Relaxed surfaces of BAs (R-3m)

Miller indices refer to the conventional cell with roughly a = 3.4 Å, c = 16.4 Å. A slab's termination, or an adsorbate's site, needn't be the most stable one. Unless it was free, the lattice is the bulk crystal's, which may come from another functional.

A (01-12) slab (12 As and 12 B atoms), relaxed in r2SCAN+rVV10:
24
Lattice="3.3886 0 0 0 5.8752 0 0 0 28.5235" pbc="T T F"
As 0 0.832 6.711
B 1.694 4.171 7.455
B 1.694 5.83 7.564
As 0 3.07 7.727
As 1.694 5.708 9.681
B 0 3.105 9.86
B 0 4.751 10.398
As 1.694 2.121 10.521
As 0 4.741 12.466
B 1.694 2.112 12.598
B 1.694 3.766 13.156
As 0 1.147 13.294
As 1.694 3.763 15.23
B 0 1.144 15.368
B 0 2.797 15.926
As 1.694 0.169 16.057
As 0 2.789 18.002
B 1.694 0.158 18.126
B 1.694 1.804 18.663
As 0 5.077 18.843
As 1.694 1.84 20.797
B 0 4.955 20.96
B 0 0.739 21.068
As 1.694 4.077 21.813

A (0001) slab (6 As and 6 B atoms), relaxed in r2SCAN+rVV10:
12
Lattice="3.3886 0 0 -1.6943 2.9347 0 0 0 28.0742" pbc="T T F"
As 0 0 6.985
B 1.694 0.978 7.572
B 1.694 0.978 9.366
As 0 1.956 10.039
As 0 1.956 12.482
B 0 0 13.163
B 0 0 14.911
As 1.694 0.978 15.592
As 1.694 0.978 18.035
B 0 1.956 18.708
B 0 1.956 20.502
As 0 0 21.089

A (01-15) slab (14 As and 14 B atoms), relaxed in r2SCAN+rVV10:
28
Lattice="3.3886 0 0 1.6943 7.3901 0 0 0 28.2347" pbc="T T F"
As 3.389 3.179 7.135
B 1.694 4.276 7.375
As 3.389 6.954 7.647
B 1.694 5.813 8.096
B 3.389 2.469 9.139
As 1.694 1.273 9.392
As 1.694 4.942 10.001
B 3.389 3.775 10.297
B 1.694 0.537 11.326
As 1.694 6.766 11.622
As 3.389 2.999 12.206
B 1.695 1.838 12.492
B 1.694 5.973 13.539
As 3.389 4.814 13.826
As 1.694 1.06 14.408
B 1.695 7.291 14.696
B 3.388 4.036 15.743
As 1.694 2.874 16.029
As 1.694 6.497 16.612
B 3.389 5.337 16.908
B 1.694 2.098 17.938
As 3.389 0.932 18.234
As 3.389 4.6 18.843
B 1.694 3.405 19.096
B 3.389 0.06 20.139
As 3.389 6.309 20.588
B 3.389 1.597 20.859
As 1.694 2.695 21.1

A (11-26) slab (16 As and 16 B atoms), relaxed in r2SCAN+rVV10:
32
Lattice="5.8693 0 0 1.9564 6.4941 0 0 0 24.5322" pbc="T T F"
As 6.979 4.657 7.026
As 3.785 1.351 7.077
B 5.345 0.174 7.423
B 5.136 4.87 7.8
B 4.838 6.409 8.353
As 3.958 3.362 8.507
As 0.94 0.436 8.779
B 2.001 4.03 8.887
B 1.96 5.439 9.895
As 0.991 2.561 9.954
As 5.853 6.051 10.203
B 4.906 3.103 10.359
B 4.873 4.582 11.279
As 3.925 1.642 11.451
As 2.926 5.155 11.673
B 1.965 2.229 11.78
B 1.948 3.687 12.752
As 0.987 0.761 12.859
As 5.857 4.273 13.081
B 4.909 1.334 13.254
B 4.876 2.812 14.173
As 5.885 6.358 14.329
B 1.953 0.476 14.637
As 2.921 3.355 14.578
B 1.912 1.885 15.646
As 2.973 5.48 15.753
As 5.825 2.553 16.025
B 6.9 6 16.179
B 4.646 1.045 16.732
B 4.437 5.742 17.109
As 2.803 1.258 17.507
As 5.997 4.565 17.455
